Relaxed structures: Ba3SnN

Films of Ba3SnN with (11-20) faces were cut to different thicknesses. Each has the bulk's composition, and bare surfaces. Indices refer to the conventional cell of the ordered crystal (P63/mmc). The in-plane lattice was held at the bulk's, and all atoms relaxed.

The (11-20) surface of Ba3SnN (P63/mmc), 7.6 Å film, relaxed in r2SCAN:
20
Lattice="13.3423 0 0 0 6.7131 0 0 0 20.3765" pbc="T T F"
Ba 7.872 1.678 6.659
Ba 5.47 5.035 6.659
N 6.671 0 8.121
N 6.671 3.357 8.121
Ba 4.495 1.678 8.221
Ba 8.848 5.035 8.221
Sn 10.818 1.678 8.717
Sn 2.524 5.035 8.717
Ba 0.928 1.678 10.088
Ba 12.414 5.035 10.088
Ba 7.599 1.678 10.288
Ba 5.743 5.035 10.288
Sn 4.147 1.678 11.66
Sn 9.195 5.035 11.66
Ba 11.166 1.678 12.156
Ba 2.176 5.035 12.156
N 0 0 12.255
N 0 3.357 12.255
Ba 1.201 1.678 13.718
Ba 12.141 5.035 13.718

The (11-20) surface of Ba3SnN (P63/mmc), 7.6 Å film, relaxed in PBEsol:
20
Lattice="13.0885 0 0 0 6.606 0 0 0 20.3765" pbc="T T F"
Ba 7.728 1.652 6.703
Ba 5.361 4.955 6.703
N 6.544 0 8.178
Ba 4.383 1.652 8.218
N 6.544 3.303 8.178
Ba 8.705 4.955 8.218
Sn 10.578 1.652 8.785
Sn 2.51 4.955 8.785
Ba 0.888 1.652 10.085
Ba 12.201 4.955 10.085
Ba 7.432 1.652 10.291
Ba 5.657 4.955 10.291
Sn 4.034 1.652 11.591
Sn 9.055 4.955 11.591
N 0 0 12.198
Ba 10.927 1.652 12.159
N 0 3.303 12.198
Ba 2.161 4.955 12.159
Ba 1.183 1.652 13.673
Ba 11.905 4.955 13.673

The (11-20) surface of Ba3SnN (P63/mmc), 11.3 Å film, relaxed in r2SCAN:
30
Lattice="13.3423 0 0 0 6.7131 0 0 0 24.1548" pbc="T T F"
Ba 7.834 1.678 6.543
Ba 5.508 5.035 6.543
N 6.671 0 8.047
N 6.671 3.357 8.047
Ba 4.483 1.678 8.362
Ba 8.859 5.035 8.362
Sn 10.796 1.678 8.554
Sn 2.546 5.035 8.554
Ba 7.667 1.678 10.111
Ba 5.676 5.035 10.111
Ba 0.984 1.678 10.211
Ba 12.358 5.035 10.211
N 0 0 12.077
Sn 4.536 1.678 12.077
Ba 11.227 1.678 12.077
N 0 3.357 12.077
Ba 2.116 5.035 12.077
Sn 8.807 5.035 12.077
Ba 0.984 1.678 13.944
Ba 12.358 5.035 13.944
Ba 7.667 1.678 14.043
Ba 5.676 5.035 14.043
Sn 10.796 1.678 15.601
Sn 2.546 5.035 15.601
Ba 4.483 1.678 15.793
Ba 8.859 5.035 15.793
N 6.671 0 16.108
N 6.671 3.357 16.108
Ba 7.834 1.678 17.612
Ba 5.508 5.035 17.612

The (11-20) surface of Ba3SnN (P63/mmc), 11.3 Å film, relaxed in PBEsol:
30
Lattice="13.0885 0 0 0 6.606 0 0 0 24.1548" pbc="T T F"
Ba 7.699 1.652 6.616
Ba 5.39 4.955 6.616
N 6.544 0 8.112
N 6.544 3.303 8.112
Ba 4.384 1.652 8.412
Ba 8.705 4.955 8.412
Sn 10.593 1.652 8.634
Sn 2.496 4.955 8.634
Ba 0.973 1.652 10.232
Ba 7.516 1.652 10.153
Ba 5.572 4.955 10.153
Ba 12.115 4.955 10.232
N 0 0 12.077
Sn 4.428 1.652 12.077
Ba 10.986 1.652 12.077
N 0 3.303 12.077
Ba 2.102 4.955 12.077
Sn 8.66 4.955 12.077
Ba 0.973 1.652 13.923
Ba 12.115 4.955 13.923
Ba 7.516 1.652 14.002
Ba 5.572 4.955 14.002
Sn 10.593 1.652 15.521
Sn 2.496 4.955 15.521
Ba 4.384 1.652 15.742
Ba 8.705 4.955 15.742
N 6.544 0 16.043
N 6.544 3.303 16.043
Ba 7.699 1.652 17.539
Ba 5.39 4.955 17.539

The (11-20) surface of Ba3SnN (P63/mmc), 15.1 Å film, relaxed in r2SCAN:
40
Lattice="13.3423 0 0 0 6.7131 0 0 0 27.9331" pbc="T T F"
Ba 7.848 1.678 6.539
Ba 5.494 5.035 6.539
N 6.671 0 8.026
N 6.671 3.357 8.026
Ba 4.491 1.678 8.307
Ba 8.852 5.035 8.307
Sn 10.81 1.678 8.591
Sn 2.532 5.035 8.591
Ba 0.968 1.678 10.117
Ba 7.65 1.678 10.12
Ba 5.692 5.035 10.12
Ba 12.375 5.035 10.117
N 0 0 12.03
Sn 4.47 1.678 11.971
N 0 3.357 12.03
Sn 8.872 5.035 11.971
Ba 11.235 1.678 12.145
Ba 2.108 5.035 12.145
Ba 1.079 1.678 13.778
Ba 12.263 5.035 13.778
Ba 7.75 1.678 14.155
Ba 5.592 5.035 14.155
Ba 4.564 1.678 15.788
Ba 8.779 5.035 15.788
N 6.671 0 15.904
N 6.671 3.357 15.904
Sn 11.141 1.678 15.962
Sn 2.201 5.035 15.962
Ba 0.979 1.678 17.813
Ba 7.639 1.678 17.816
Ba 5.703 5.035 17.816
Ba 12.363 5.035 17.813
Sn 4.139 1.678 19.342
Sn 9.203 5.035 19.342
Ba 11.162 1.678 19.626
Ba 2.181 5.035 19.626
N 0 0 19.907
N 0 3.357 19.907
Ba 1.177 1.678 21.394
Ba 12.165 5.035 21.394

The (11-20) surface of Ba3SnN (P63/mmc), 15.1 Å film, relaxed in PBEsol:
40
Lattice="13.0885 0 0 0 6.606 0 0 0 27.9331" pbc="T T F"
Ba 7.713 1.652 6.654
Ba 5.376 4.955 6.654
N 6.544 0 8.136
N 6.544 3.303 8.136
Ba 4.389 1.652 8.399
Ba 8.699 4.955 8.399
Sn 10.596 1.652 8.721
Sn 2.493 4.955 8.721
Ba 0.957 1.652 10.181
Ba 7.497 1.652 10.2
Ba 5.592 4.955 10.2
Ba 12.131 4.955 10.181
Sn 4.375 1.652 12.018
Sn 8.714 4.955 12.018
N 0 0 12.063
N 0 3.303 12.063
Ba 10.997 1.652 12.191
Ba 2.092 4.955 12.191
Ba 1.063 1.652 13.802
Ba 12.025 4.955 13.802
Ba 7.608 1.652 14.131
Ba 5.481 4.955 14.131
Ba 4.453 1.652 15.742
Ba 8.636 4.955 15.742
N 6.544 0 15.87
Sn 10.919 1.652 15.915
N 6.544 3.303 15.87
Sn 2.17 4.955 15.915
Ba 0.952 1.652 17.733
Ba 12.136 4.955 17.733
Ba 7.501 1.652 17.752
Ba 5.587 4.955 17.752
Sn 4.051 1.652 19.212
Sn 9.037 4.955 19.212
Ba 10.933 1.652 19.534
Ba 2.155 4.955 19.534
N 0 0 19.797
N 0 3.303 19.797
Ba 1.169 1.652 21.279
Ba 11.92 4.955 21.279
